Relaxed crystal structures

Pr6OsBr10 (P-1), relaxed in r2SCAN+rVV10:
{"group": "P-1", "cell": {"a": 7.64, "b": 9.455, "c": 9.386, "alpha": 110.23, "beta": 97.59, "gamma": 107.54}, "sites": [["Pr", "2i", 0.0186, 0.6931, 0.8982], ["Pr", "2i", 0.1246, 0.0433, 0.7507], ["Pr", "2i", 0.3866, 0.1547, 0.1987], ["Os", "1a", 0, 0, 0], ["Br", "2i", 0.0982, 0.3707, 0.828], ["Br", "2i", 0.1786, 0.7235, 0.6282], ["Br", "2i", 0.2701, 0.0795, 0.4614], ["Br", "2i", 0.3824, 0.4802, 0.2863], ["Br", "2i", 0.4471, 0.8224, 0.0813]]}

CsPrTe2 (R-3m), relaxed in r2SCAN+rVV10:
{"group": "R-3m", "cell": {"a": 4.664, "c": 26.686}, "sites": [["Cs", "3a", 0, 0, 0], ["Pr", "3b", 0, 0, 0.5], ["Te", "6c", 0, 0, 0.2328]]}

CsPrBr4 (P4/nbm), relaxed in r2SCAN+rVV10:
{"group": "P4/nbm", "origin": 2, "cell": {"a": 7.015, "c": 8.583}, "sites": [["Pr", "2a", 0.25, 0.25, 0], ["Cs", "2b", 0.25, 0.25, 0.5], ["Br", "8m", 0.0666, -0.0666, 0.1949]]}

CsPrTeBr2 (Pnma), relaxed in r2SCAN+rVV10:
{"group": "Pnma", "cell": {"a": 9.991, "b": 4.514, "c": 17.219}, "sites": [["Cs", "4c", 0.41, 0.25, 0.6765], ["Pr", "4c", 0.1614, 0.25, 0.4418], ["Te", "4c", 0.0357, 0.25, 0.6104], ["Br", "4c", 0.1563, 0.25, 0.9978], ["Br", "4c", 0.3054, 0.25, 0.2951]]}

CsPrMgTe3 (Cmcm), relaxed in r2SCAN+rVV10:
{"group": "Cmcm", "cell": {"a": 4.622, "b": 16.666, "c": 12.197}, "sites": [["Cs", "4c", 0, 0.7432, 0.25], ["Pr", "4a", 0, 0, 0], ["Mg", "4c", 0, 0.4601, 0.25], ["Te", "8f", 0, 0.3727, 0.0572], ["Te", "4c", 0, 0.0601, 0.25]]}

CsPrTeBr2 (Cmcm), relaxed in r2SCAN+rVV10:
{"group": "Cmcm", "cell": {"a": 4.523, "b": 14.098, "c": 12.075}, "sites": [["Cs", "4c", 0, 0.7512, 0.25], ["Pr", "4a", 0, 0, 0], ["Br", "8f", 0, 0.3604, 0.0301], ["Te", "4c", 0, 0.0353, 0.25]]}

CsPrTeCl2 (Pnma), relaxed in r2SCAN+rVV10:
{"group": "Pnma", "cell": {"a": 9.639, "b": 4.409, "c": 17.053}, "sites": [["Cs", "4c", 0.4138, 0.25, 0.6783], ["Pr", "4c", 0.1716, 0.25, 0.4417], ["Te", "4c", 0.0385, 0.25, 0.6113], ["Cl", "4c", 0.1549, 0.25, 0.9924], ["Cl", "4c", 0.3053, 0.25, 0.2992]]}

Cs2PrTe2Br (P-3m1), relaxed in r2SCAN+rVV10:
{"group": "P-3m1", "cell": {"a": 4.716, "c": 13.403}, "sites": [["Pr", "1a", 0, 0, 0], ["Te", "2d", "1/3", "2/3", 0.1299], ["Cs", "2d", "1/3", "2/3", 0.6706], ["Br", "1b", 0, 0, 0.5]]}

Cs2PrTe2I (P-3m1), relaxed in r2SCAN+rVV10:
{"group": "P-3m1", "cell": {"a": 4.753, "c": 13.883}, "sites": [["Pr", "1a", 0, 0, 0], ["Te", "2d", "1/3", "2/3", 0.1242], ["Cs", "2d", "1/3", "2/3", 0.684], ["I", "1b", 0, 0, 0.5]]}

Rb2PrTe2I (P-3m1), relaxed in r2SCAN+rVV10:
{"group": "P-3m1", "cell": {"a": 4.721, "c": 13.024}, "sites": [["Pr", "1a", 0, 0, 0], ["Te", "2d", "1/3", "2/3", 0.1336], ["Rb", "2d", "1/3", "2/3", 0.6788], ["I", "1b", 0, 0, 0.5]]}

CsPr2Te2I3 (Cmcm), relaxed in r2SCAN:
{"group": "Cmcm", "cell": {"a": 4.624, "b": 16.144, "c": 19.563}, "sites": [["Cs", "4c", 0, 0.5589, 0.25], ["Pr", "8f", 0, 0.2987, 0.0873], ["Te", "8f", 0, 0.3309, 0.9307], ["I", "8f", 0, 0.9364, 0.1192], ["I", "4c", 0, 0.2541, 0.25]]}

Cs2PrTe2I (P-3m1), relaxed in r2SCAN:
{"group": "P-3m1", "cell": {"a": 4.8, "c": 13.959}, "sites": [["Pr", "1a", 0, 0, 0], ["Te", "2d", "1/3", "2/3", 0.1226], ["Cs", "2d", "1/3", "2/3", 0.6844], ["I", "1b", 0, 0, 0.5]]}

Rb2PrTe2Br (P-3m1), relaxed in r2SCAN+rVV10:
{"group": "P-3m1", "cell": {"a": 4.676, "c": 12.554}, "sites": [["Pr", "1a", 0, 0, 0], ["Te", "2d", "1/3", "2/3", 0.1403], ["Rb", "2d", "1/3", "2/3", 0.6641], ["Br", "1b", 0, 0, 0.5]]}
